Relaxed structures from a DFT study of interstitial Au in SiC (P63mc)

They can include metastable forms and reference structures, such as a clean host or a free molecule. Learned potentials proposed many of the starting structures, and made any amorphous part.

A periodic cell (AuC200Si200, charge +2, net moment 1 μB), relaxed in r2SCAN:
401
Lattice="15.3893 0 0 -7.6947 13.3275 0 0 0 20.1545" pbc="T T T"
C 1.53 2.651 1.868
C 4.617 2.669 1.908
C 7.703 2.651 1.868
C 10.775 2.663 1.882
C 13.847 2.663 1.882
C -3.078 5.332 1.88
C -0.016 5.334 1.865
C 3.071 5.326 1.9
C 6.162 5.326 1.9
C 9.249 5.334 1.865
C -4.615 7.997 1.885
C -1.541 7.997 1.885
C 1.533 7.998 1.88
C 4.617 7.998 1.882
C 7.701 7.998 1.88
C -6.154 10.661 1.886
C -3.078 10.661 1.887
C -0.002 10.661 1.886
C 3.074 10.662 1.879
C 6.16 10.662 1.879
C -4.618 13.323 1.885
C -1.539 13.323 1.885
C 1.54 13.321 1.883
C 4.617 13.324 1.883
C 7.693 13.321 1.883
Si -0.012 1.766 2.504
Si 3.062 1.766 2.492
Si 6.171 1.766 2.492
Si 9.246 1.766 2.504
Si 12.311 1.771 2.51
Si -1.548 4.439 2.506
Si 1.498 4.423 2.462
Si 4.617 4.449 2.472
Si 7.735 4.423 2.462
Si 10.781 4.439 2.506
Si -3.078 7.107 2.513
Si -0.007 7.108 2.507
Si 3.069 7.124 2.49
Si 6.164 7.124 2.49
Si 9.24 7.108 2.507
Si -4.616 9.772 2.515
Si -1.54 9.772 2.515
Si 1.537 9.776 2.511
Si 4.617 9.787 2.495
Si 7.696 9.776 2.511
Si -6.16 12.434 2.512
Si -3.078 12.434 2.511
Si 0.004 12.434 2.512
Si 3.08 12.436 2.51
Si 6.153 12.436 2.51
C 1.458 4.402 4.337
C 7.776 4.402 4.337
C -0.014 1.761 4.403
C 3.056 1.764 4.401
C 6.177 1.764 4.401
C 9.247 1.761 4.403
C 12.311 1.769 4.407
C -1.554 4.435 4.405
C 10.787 4.435 4.405
C -3.078 7.106 4.412
C -0.004 7.105 4.409
C 3.062 7.117 4.394
C 6.172 7.117 4.394
C 9.237 7.105 4.409
C -4.617 9.773 4.413
C -1.539 9.773 4.413
C 1.537 9.776 4.411
C 4.617 9.789 4.38
C 7.696 9.776 4.411
C -6.159 12.435 4.413
C -3.078 12.439 4.413
C 0.003 12.435 4.413
C 3.08 12.435 4.407
C 6.153 12.435 4.407
C 4.617 4.449 4.49
Si 4.617 2.56 4.945
Si 2.891 5.358 4.893
Si 6.342 5.358 4.893
Si 1.502 2.644 5.02
Si 7.731 2.644 5.02
Si 10.783 2.659 5.031
Si 13.84 2.659 5.031
Si -3.078 5.33 5.036
Si -0.043 5.33 5.028
Si 9.276 5.33 5.028
Si -4.612 7.997 5.036
Si -1.544 7.997 5.036
Si 1.521 8.012 5.037
Si 4.617 8.018 5
Si 7.712 8.012 5.037
Si -6.154 10.659 5.038
Si -3.078 10.656 5.036
Si -0.002 10.659 5.038
Si 3.077 10.665 5.035
Si 6.156 10.665 5.035
Si -4.625 13.305 5.032
Si -1.531 13.305 5.032
Si 1.548 13.316 5.034
Si 4.617 13.322 5.034
Si 7.685 13.316 5.034
Si 4.616 4.607 6.383
C 2.894 5.144 6.76
C 6.339 5.144 6.76
C 4.617 8.291 6.814
C 3.08 0.017 6.924
C 6.154 0.017 6.924
C 12.311 0.001 6.924
C 1.47 2.603 6.916
C 7.763 2.603 6.916
C 10.785 2.659 6.921
C 13.837 2.659 6.921
C 4.617 2.768 6.9
C -3.078 5.329 6.925
C -0.011 5.326 6.921
C 9.245 5.326 6.921
C -4.617 7.996 6.926
C -1.54 7.996 6.926
C 1.547 7.991 6.925
C 7.686 7.991 6.925
C -6.154 10.664 6.928
C -3.078 10.664 6.925
C -0.003 10.664 6.928
C 3.063 10.696 6.924
C 6.17 10.696 6.924
C 1.548 13.317 6.924
C 7.685 13.317 6.924
Si 1.508 0.851 7.569
Si 4.617 0.866 7.574
Si 7.725 0.851 7.569
Si 10.779 0.884 7.561
Si 13.844 0.884 7.561
Si -0.041 3.549 7.564
Si 2.899 3.469 7.633
Si 6.334 3.469 7.633
Si 9.274 3.549 7.564
Si 12.311 3.553 7.559
Si -1.547 6.221 7.56
Si 1.526 6.219 7.559
Si 7.708 6.219 7.559
Si 10.78 6.221 7.56
Si -3.078 8.884 7.561
Si -0.004 8.882 7.563
Si 3.065 8.926 7.574
Si 6.168 8.926 7.574
Si 9.237 8.882 7.563
Si -4.613 11.545 7.564
Si -1.543 11.545 7.564
Si 1.535 11.555 7.566
Si 4.617 11.558 7.564
Si 7.698 11.555 7.566
Au 4.618 6.432 7.784
C 4.617 0.905 9.446
C 1.546 6.212 9.448
C 7.687 6.212 9.448
C 1.534 0.888 9.458
C 7.699 0.888 9.458
C 10.773 0.889 9.455
C 13.849 0.889 9.455
C -0.006 3.553 9.455
C 3.06 3.559 9.472
C 6.173 3.559 9.472
C 9.239 3.553 9.455
C 12.311 3.555 9.453
C -1.539 6.22 9.453
C 10.772 6.22 9.453
C -3.078 8.887 9.453
C 0.002 8.885 9.454
C 3.082 8.898 9.47
C 6.151 8.898 9.47
C 9.231 8.885 9.454
C -4.616 11.555 9.454
C -1.54 11.555 9.454
C 1.537 11.554 9.458
C 4.617 11.555 9.458
C 7.696 11.554 9.458
C 4.616 6.241 9.816
Si 3.071 0 10.084
Si 6.162 0 10.084
Si 12.311 0.001 10.084
Si 1.514 2.658 10.106
Si 4.616 2.673 10.09
Si 7.719 2.658 10.106
Si 10.779 2.663 10.085
Si 13.843 2.663 10.085
Si -3.078 5.332 10.081
Si -0.004 5.331 10.083
Si 9.237 5.331 10.083
Si -4.618 7.998 10.081
Si -1.539 7.998 10.081
Si 1.546 8.002 10.082
Si 7.687 8.002 10.082
Si -3.078 10.662 10.082
Si 0.002 10.663 10.083
Si 3.079 10.671 10.092
Si 6.155 10.671 10.092
Si 9.231 10.663 10.083
Si 1.546 13.325 10.088
Si 7.687 13.325 10.088
Si 3.06 5.344 10.154
Si 6.173 5.344 10.154
Si 4.617 8.031 10.169
C -0.001 0.003 11.971
C 3.079 0.004 11.965
C 6.154 0.004 11.965
C 9.234 0.003 11.971
C 12.311 0.003 11.971
C -1.54 2.667 11.97
C 1.533 2.665 11.981
C 4.617 2.672 11.968
C 7.7 2.665 11.981
C 10.773 2.667 11.97
C -3.078 5.332 11.966
C -0.002 5.331 11.97
C 3.054 5.32 12.026
C 6.179 5.32 12.026
C 9.235 5.331 11.97
C -4.618 7.998 11.966
C -1.539 7.998 11.966
C 1.541 7.996 11.97
C 4.617 8.039 12.041
C 7.692 7.996 11.97
C -6.156 10.664 11.968
C -3.078 10.664 11.966
C -0.001 10.664 11.968
C 3.078 10.671 11.979
C 6.155 10.671 11.979
Si -0.006 1.775 12.607
Si 3.076 1.778 12.605
Si 6.157 1.778 12.605
Si 9.239 1.775 12.607
Si 12.311 1.778 12.602
Si -1.542 4.445 12.6
Si 1.523 4.439 12.63
Si 4.617 4.446 12.624
Si 7.71 4.439 12.63
Si 10.775 4.445 12.6
Si -3.078 7.11 12.598
Si 0 7.11 12.601
Si 3.077 7.117 12.625
Si 6.156 7.117 12.625
Si 9.233 7.11 12.601
Si -4.617 9.774 12.599
Si -1.539 9.774 12.599
Si 1.54 9.777 12.603
Si 4.617 9.799 12.638
Si 7.693 9.777 12.603
Si -6.157 12.44 12.6
Si -3.078 12.439 12.599
Si 0.001 12.44 12.6
Si 3.078 12.444 12.606
Si 6.156 12.444 12.606
C -0.002 1.777 14.498
C 3.078 1.779 14.496
C 6.155 1.779 14.496
C 9.235 1.777 14.498
C 12.311 1.778 14.494
C -1.54 4.444 14.493
C 1.53 4.439 14.514
C 4.617 4.442 14.511
C 7.703 4.439 14.514
C 10.773 4.444 14.493
C -3.078 7.109 14.491
C 0 7.109 14.495
C 3.075 7.11 14.513
C 6.158 7.11 14.513
C 9.233 7.109 14.495
C -4.617 9.775 14.491
C -1.539 9.775 14.491
C 1.539 9.775 14.497
C 4.617 9.789 14.522
C 7.694 9.775 14.497
C -6.155 12.441 14.493
C -3.078 12.44 14.491
C -0.001 12.441 14.493
C 3.077 12.443 14.498
C 6.156 12.443 14.498
Si 0 0.001 15.118
Si 3.078 0 15.116
Si 6.155 0 15.116
Si 9.233 0.001 15.118
Si 12.311 0.002 15.119
Si -1.541 2.667 15.117
Si 1.536 2.663 15.123
Si 4.617 2.665 15.123
Si 7.697 2.663 15.123
Si 10.774 2.667 15.117
Si -3.078 5.333 15.114
Si -0.005 5.333 15.123
Si 3.074 5.331 15.126
Si 6.159 5.331 15.126
Si 9.238 5.333 15.123
Si -4.616 7.998 15.114
Si -1.54 7.998 15.114
Si 1.536 7.999 15.122
Si 4.617 8.003 15.127
Si 7.697 7.999 15.122
Si -6.155 10.663 15.115
Si -3.078 10.662 15.114
Si -0.001 10.663 15.115
Si 3.075 10.668 15.126
Si 6.158 10.668 15.126
C 0 -0.001 17.005
C 3.079 0 17.005
C 6.154 0 17.005
C 9.233 -0.001 17.005
C 12.311 0 17.006
C -1.54 2.665 17.004
C 1.539 2.663 17.01
C 4.617 2.664 17.011
C 7.694 2.663 17.01
C 10.773 2.665 17.004
C -3.078 5.332 17.001
C -0.003 5.333 17.009
C 3.077 5.33 17.014
C 6.156 5.33 17.014
C 9.236 5.333 17.009
C -4.616 7.998 17.002
C -1.54 7.998 17.002
C 1.536 7.998 17.01
C 4.617 7.997 17.014
C 7.697 7.998 17.01
C -6.155 10.663 17.004
C -3.078 10.663 17.003
C -0.002 10.663 17.004
C 3.075 10.664 17.012
C 6.158 10.664 17.012
Si 1.538 0.884 17.631
Si 4.617 0.887 17.634
Si 7.695 0.884 17.631
Si 10.772 0.888 17.632
Si 13.85 0.888 17.632
Si -0.003 3.554 17.63
Si 3.077 3.553 17.633
Si 6.156 3.553 17.633
Si 9.236 3.554 17.63
Si 12.311 3.555 17.63
Si -1.543 6.223 17.629
Si 1.537 6.221 17.634
Si 4.617 6.22 17.635
Si 7.696 6.221 17.634
Si 10.776 6.223 17.629
Si -3.078 8.886 17.63
Si -0.003 8.887 17.632
Si 3.076 8.887 17.635
Si 6.157 8.887 17.635
Si 9.236 8.887 17.632
Si -4.616 11.549 17.631
Si -1.54 11.549 17.631
Si 1.536 11.551 17.634
Si 4.617 11.551 17.634
Si 7.697 11.551 17.634
C 1.538 0.882 19.525
C 4.617 0.889 19.536
C 7.695 0.882 19.525
C 10.772 0.887 19.528
C 13.85 0.887 19.528
C -0.002 3.553 19.525
C 3.077 3.551 19.534
C 6.156 3.551 19.534
C 9.236 3.553 19.525
C 12.311 3.555 19.526
C -1.543 6.223 19.522
C 1.538 6.219 19.533
C 4.617 6.217 19.535
C 7.695 6.219 19.533
C 10.776 6.223 19.522
C -3.078 8.886 19.528
C -0.003 8.886 19.528
C 3.076 8.884 19.53
C 6.157 8.884 19.53
C 9.236 8.886 19.528
C -4.616 11.549 19.529
C -1.54 11.549 19.529
C 1.536 11.549 19.528
C 4.617 11.549 19.529
C 7.697 11.549 19.528
Si 1.533 2.656 20.133
Si 4.617 2.666 20.143
Si 7.701 2.656 20.133
Si 10.775 2.663 20.144
Si 13.848 2.663 20.144
Si -3.078 5.332 20.143
Si -0.01 5.333 20.134
Si 3.076 5.329 20.14
Si 6.157 5.329 20.14
Si 9.243 5.333 20.134
Si -4.615 7.998 20.147
Si -1.542 7.998 20.147
Si 1.535 8 20.143
Si 4.617 7.999 20.141
Si 7.699 8 20.143
Si -6.155 10.661 20.148
Si -3.078 10.661 20.148
Si -0.001 10.661 20.148
Si 3.075 10.663 20.144
Si 6.158 10.663 20.144
Si -4.619 13.323 20.145
Si -1.537 13.323 20.145
Si 1.54 13.323 20.145
Si 4.617 13.326 20.147
Si 7.693 13.323 20.145

A periodic cell (AuC200Si200, charge +1), relaxed in r2SCAN:
401
Lattice="15.3893 0 0 -7.6947 13.3275 0 0 0 20.1545" pbc="T T T"
C 12.311 0 1.881
C 1.534 2.663 1.881
C 4.621 2.662 1.902
C 7.708 2.665 1.87
C 10.775 2.667 1.882
C 13.843 2.669 1.872
C -0.007 5.334 1.88
C 3.076 5.337 1.902
C 6.147 5.326 1.913
C 9.233 5.331 1.887
C 12.308 5.332 1.886
C -1.543 7.997 1.885
C 1.526 8.006 1.866
C 4.623 8.009 1.87
C 7.694 7.997 1.887
C 10.77 7.996 1.888
C -3.08 10.659 1.885
C -0.003 10.661 1.881
C 3.076 10.664 1.882
C 6.157 10.664 1.882
C 9.233 10.659 1.886
C -4.618 13.32 1.88
C -1.537 13.312 1.866
C 1.54 13.326 1.882
C 7.693 13.32 1.872
Si -0.02 1.766 2.494
Si 3.065 1.761 2.499
Si 6.188 1.752 2.468
Si 9.246 1.772 2.507
Si 12.312 1.776 2.511
Si -1.545 4.44 2.513
Si 1.518 4.44 2.499
Si 4.605 4.436 2.491
Si 7.706 4.434 2.501
Si 10.775 4.44 2.515
Si -3.08 7.108 2.517
Si -0.005 7.111 2.51
Si 3.071 7.149 2.468
Si 6.153 7.123 2.501
Si 9.234 7.109 2.515
Si -4.618 9.773 2.517
Si -1.541 9.773 2.515
Si 1.535 9.781 2.508
Si 4.618 9.787 2.507
Si 7.694 9.777 2.515
Si -6.161 12.436 2.513
Si -3.078 12.433 2.51
Si 0.004 12.433 2.508
Si 3.08 12.441 2.511
Si 6.155 12.441 2.511
C 6.227 1.727 4.34
C 3.07 7.195 4.34
C -0.024 1.764 4.36
C 3.075 1.758 4.395
C 9.25 1.772 4.403
C 12.31 1.775 4.404
C -1.545 4.44 4.41
C 7.707 4.43 4.408
C 10.773 4.44 4.414
C 1.52 4.45 4.395
C -3.08 7.107 4.414
C -0.002 7.112 4.41
C 6.151 7.125 4.408
C 9.23 7.106 4.415
C -4.619 9.772 4.414
C -1.54 9.773 4.412
C 1.535 9.788 4.406
C 4.621 9.791 4.403
C 7.693 9.775 4.414
C -6.161 12.435 4.41
C -3.076 12.436 4.41
C 0.011 12.429 4.406
C 3.081 12.441 4.406
C 6.153 12.439 4.404
C 4.601 4.434 4.513
Si 4.682 2.495 4.911
Si 2.963 5.473 4.911
Si 12.313 0.001 5.034
Si 15.38 0.001 5.035
Si 1.504 2.646 5.013
Si 7.728 2.644 5.026
Si 10.784 2.662 5.036
Si 13.847 2.658 5.035
Si -3.078 5.331 5.04
Si -0.021 5.334 5.039
Si 9.249 5.333 5.035
Si 6.225 5.371 4.97
Si -4.615 7.998 5.037
Si -1.543 7.999 5.038
Si 1.518 8.03 5.031
Si 4.614 8.036 5.026
Si 7.704 8.01 5.035
Si -6.156 10.663 5.04
Si -3.079 10.658 5.038
Si -0.002 10.661 5.037
Si 3.076 10.673 5.032
Si 6.158 10.675 5.036
Si -4.625 13.308 5.039
Si -1.521 13.293 5.031
Si 1.547 13.321 5.032
Si 4.414 4.326 6.458
C 1.272 2.512 6.788
C 4.902 2.586 6.77
C 3.152 5.618 6.77
C 3.073 0.01 6.924
C 7.793 2.638 6.92
C 10.784 2.663 6.925
C 13.8 2.662 6.923
C 0.006 5.323 6.924
C 6.06 5.276 6.908
C 9.216 5.324 6.926
C 12.305 5.331 6.928
C -1.541 7.996 6.926
C 1.535 8.008 6.924
C 7.679 7.985 6.926
C 10.769 7.995 6.926
C 4.641 8.096 6.92
C -3.08 10.661 6.926
C 0 10.662 6.926
C 3.075 10.676 6.921
C 6.159 10.674 6.925
C 9.23 10.657 6.928
C -1.531 13.319 6.924
C 1.549 13.319 6.921
C 4.612 13.325 6.922
C 7.666 13.286 6.923
Si 1.491 0.875 7.549
Si -0.036 3.52 7.549
Si 4.617 0.883 7.561
Si 7.718 0.858 7.563
Si 10.779 0.886 7.559
Si 13.844 0.885 7.556
Si 6.323 3.439 7.629
Si 9.283 3.544 7.569
Si 12.305 3.549 7.561
Si -1.536 6.218 7.561
Si 1.534 6.223 7.561
Si 7.705 6.226 7.575
Si 10.774 6.225 7.563
Si 4.6 6.423 7.629
Si -3.078 8.885 7.56
Si -0.005 8.889 7.56
Si 3.063 8.921 7.563
Si 6.172 8.933 7.569
Si 9.238 8.884 7.563
Si -1.538 11.545 7.56
Si 7.687 11.548 7.561
Si -4.617 11.555 7.561
Si 1.538 11.55 7.559
Si 4.617 11.558 7.559
Au 2.826 3.409 7.783
C 7.685 6.214 9.449
C 1.527 0.891 9.459
C 4.621 0.904 9.452
C 7.701 0.885 9.457
C 10.773 0.888 9.455
C 13.847 0.887 9.455
C -0.004 3.543 9.459
C 6.174 3.54 9.473
C 9.242 3.551 9.46
C 12.311 3.554 9.457
C -1.535 6.218 9.453
C 1.555 6.216 9.452
C 4.613 6.243 9.473
C 10.771 6.219 9.454
C -3.078 8.885 9.454
C 0.001 8.885 9.454
C 3.077 8.892 9.457
C 6.157 8.895 9.46
C 9.232 8.884 9.454
C -4.617 11.555 9.453
C -1.539 11.552 9.454
C 1.539 11.551 9.454
C 4.616 11.552 9.455
C 7.694 11.551 9.457
C 3.101 3.568 9.81
Si -0.001 0.004 10.085
Si 3.068 0.012 10.074
Si 6.155 0.001 10.082
Si 12.314 0.002 10.081
Si -1.536 2.663 10.085
Si 1.538 2.665 10.143
Si 7.718 2.651 10.106
Si 10.783 2.662 10.086
Si -3.074 5.328 10.079
Si 0.005 5.317 10.074
Si 6.152 5.329 10.087
Si 9.239 5.326 10.083
Si -4.615 7.998 10.08
Si -1.538 7.994 10.078
Si 1.54 7.996 10.082
Si 4.616 8.024 10.106
Si 7.693 8.004 10.083
Si -6.156 10.668 10.079
Si -3.08 10.664 10.078
Si 0 10.662 10.08
Si 3.078 10.669 10.083
Si 6.158 10.673 10.086
Si 1.545 13.324 10.083
Si 4.623 2.66 10.154
Si 3.076 5.339 10.154
C 3.079 0.005 11.967
C 6.159 0 11.971
C 9.235 0 11.97
C 12.311 0 11.97
C 15.384 -0.001 11.976
C 1.513 2.651 12.03
C 4.649 2.65 12.031
C 7.703 2.661 11.983
C 10.774 2.664 11.972
C 13.847 2.662 11.976
C -3.077 5.331 11.967
C 0.004 5.33 11.967
C 6.153 5.33 11.969
C 9.232 5.332 11.966
C 3.08 5.367 12.031
C -4.617 7.997 11.966
C -1.538 7.996 11.966
C 1.54 8 11.971
C 4.617 8.006 11.983
C 7.694 7.995 11.966
C -6.155 10.663 11.967
C -3.078 10.663 11.966
C 0 10.663 11.966
C 3.078 10.664 11.97
C 6.155 10.665 11.972
Si -0.012 1.771 12.628
Si 3.076 1.777 12.619
Si 6.169 1.767 12.632
Si 9.241 1.774 12.607
Si 12.313 1.777 12.603
Si -1.536 4.441 12.598
Si 1.538 4.442 12.619
Si 4.615 4.442 12.622
Si 7.696 4.441 12.604
Si 10.775 4.442 12.598
Si -3.077 7.108 12.596
Si 0.001 7.107 12.598
Si 3.076 7.126 12.632
Si 6.155 7.11 12.604
Si 9.235 7.109 12.598
Si -4.617 9.775 12.596
Si -1.539 9.774 12.596
Si 1.537 9.776 12.599
Si 4.618 9.782 12.607
Si 7.695 9.776 12.598
Si -6.156 12.443 12.598
Si -3.079 12.441 12.598
Si 0.001 12.437 12.599
Si 3.079 12.44 12.601
Si 6.156 12.441 12.603
C -0.009 1.772 14.517
C 3.079 1.775 14.511
C 6.166 1.771 14.518
C 9.236 1.776 14.499
C 12.31 1.777 14.497
C -1.539 4.443 14.495
C 1.538 4.445 14.511
C 4.619 4.444 14.512
C 7.694 4.442 14.497
C 10.772 4.443 14.493
C -3.078 7.108 14.491
C 0.001 7.109 14.494
C 3.078 7.121 14.518
C 6.155 7.108 14.497
C 9.233 7.108 14.492
C -4.617 9.773 14.491
C -1.539 9.774 14.491
C 1.538 9.775 14.494
C 4.617 9.777 14.499
C 7.695 9.773 14.493
C -6.156 12.44 14.495
C -3.077 12.44 14.494
C 0.001 12.438 14.494
C 3.078 12.439 14.494
C 6.154 12.439 14.497
Si 9.234 -0.001 15.116
Si 12.311 0 15.117
Si 1.536 2.664 15.124
Si 4.62 2.663 15.125
Si 7.699 2.664 15.125
Si 10.774 2.666 15.117
Si 13.847 2.665 15.123
Si -3.077 5.332 15.114
Si -0.001 5.333 15.12
Si 3.077 5.336 15.125
Si 6.157 5.332 15.123
Si 9.234 5.332 15.116
Si -4.616 7.997 15.113
Si -1.54 7.997 15.113
Si 1.536 8.001 15.123
Si 4.618 8.002 15.125
Si 7.696 7.997 15.116
Si -6.155 10.663 15.114
Si -3.078 10.662 15.113
Si -0.001 10.662 15.113
Si 3.077 10.664 15.116
Si 6.156 10.664 15.117
Si -4.616 13.326 15.12
Si -1.537 13.323 15.123
Si 7.693 13.325 15.123
C 9.234 0 17.004
C 12.311 0 17.005
C 1.539 2.666 17.013
C 4.618 2.666 17.014
C 7.697 2.667 17.012
C 10.773 2.667 17.004
C 13.848 2.667 17.01
C -3.079 5.332 17.003
C -0.002 5.333 17.009
C 3.078 5.333 17.014
C 6.157 5.332 17.012
C 9.233 5.333 17.006
C -4.618 7.996 17.003
C -1.541 7.997 17.002
C 1.536 7.998 17.011
C 4.619 7.998 17.012
C 7.695 7.995 17.006
C -6.156 10.661 17.003
C -3.079 10.66 17.002
C -0.001 10.662 17.002
C 3.077 10.663 17.004
C 6.156 10.662 17.004
C -4.616 13.325 17.009
C -1.54 13.324 17.011
C 7.695 13.325 17.01
Si 1.538 0.887 17.634
Si 4.616 0.887 17.635
Si 7.696 0.887 17.632
Si 10.773 0.889 17.632
Si 13.85 0.889 17.633
Si -0.002 3.555 17.634
Si 3.077 3.554 17.636
Si 6.156 3.554 17.636
Si 9.237 3.556 17.632
Si 12.31 3.556 17.633
Si -1.542 6.221 17.632
Si 1.537 6.22 17.635
Si 4.617 6.221 17.636
Si 7.695 6.22 17.636
Si 10.772 6.221 17.632
Si -3.079 8.885 17.631
Si -0.005 8.886 17.63
Si 3.077 8.887 17.632
Si 6.159 8.888 17.632
Si 9.234 8.885 17.632
Si -4.617 11.548 17.632
Si -1.541 11.546 17.63
Si 7.696 11.549 17.633
Si 1.537 11.55 17.631
Si 4.617 11.551 17.632
C 1.539 0.887 19.529
C 4.616 0.888 19.534
C 7.695 0.887 19.526
C 10.772 0.889 19.528
C 13.85 0.888 19.527
C -0.002 3.555 19.529
C 3.078 3.555 19.536
C 6.156 3.554 19.536
C 9.237 3.557 19.526
C 12.309 3.557 19.526
C -1.542 6.221 19.528
C 1.538 6.22 19.534
C 4.617 6.22 19.536
C 7.691 6.218 19.539
C 10.771 6.221 19.529
C -3.081 8.884 19.528
C -0.007 8.886 19.523
C 3.076 8.887 19.526
C 6.159 8.887 19.526
C 9.233 8.884 19.529
C -4.618 11.547 19.528
C -1.541 11.545 19.523
C 1.537 11.55 19.527
C 7.696 11.547 19.526
C 4.617 11.55 19.528
Si 9.235 -0.001 20.146
Si 12.312 0.001 20.147
Si 1.535 2.663 20.145
Si 4.617 2.665 20.146
Si 7.703 2.665 20.137
Si 10.775 2.666 20.147
Si 13.846 2.667 20.143
Si -0.006 5.332 20.146
Si 3.077 5.331 20.146
Si 9.236 5.331 20.148
Si 12.309 5.331 20.149
Si -1.543 7.997 20.149
Si 1.531 8.003 20.137
Si 4.62 8.005 20.137
Si 7.695 7.999 20.148
Si -3.08 10.659 20.149
Si -0.003 10.661 20.145
Si 3.077 10.664 20.146
Si 6.157 10.664 20.147
Si 9.233 10.661 20.149
Si -4.62 13.323 20.146
Si -1.538 13.318 20.137
Si 7.693 13.323 20.143
Si 6.152 5.329 20.15
Si -4.618 7.996 20.15
